Relaxed surfaces of Ta2C (P-3m1)

Miller indices refer to the conventional cell with roughly a = 3.1 Å, c = 4.9 Å. A slab's termination, or an adsorbate's site, needn't be the most stable one. Unless it was free, the lattice is the bulk crystal's, which may come from another functional.

A (0001) slab (3 C and 6 Ta atoms), relaxed in PBEsol:
9
Lattice="3.0949 0 0 -1.5474 2.6803 0 0 0 27.2335" pbc="T T F"
Ta 1.547 0.893 7.476
C 0 0 8.686
Ta 0 1.787 9.923
Ta 1.547 0.893 12.379
C 0 0 13.617
Ta 0 1.787 14.854
Ta 1.547 0.893 17.31
C 0 0 18.547
Ta 0 1.787 19.757

A (0001) slab with Ta4 beyond the crystal's formula (1 C and 6 Ta atoms), relaxed in PBEsol:
7
Lattice="3.0949 0 0 -1.5474 2.6803 0 0 0 27.2335" pbc="T T F"
Ta 1.772 0.764 7.79
Ta -0.586 2.125 9.977
Ta 1.562 0.885 12.377
C 0 0 13.617
Ta -0.015 1.795 14.857
Ta 2.133 0.555 17.257
Ta -0.225 1.917 19.444
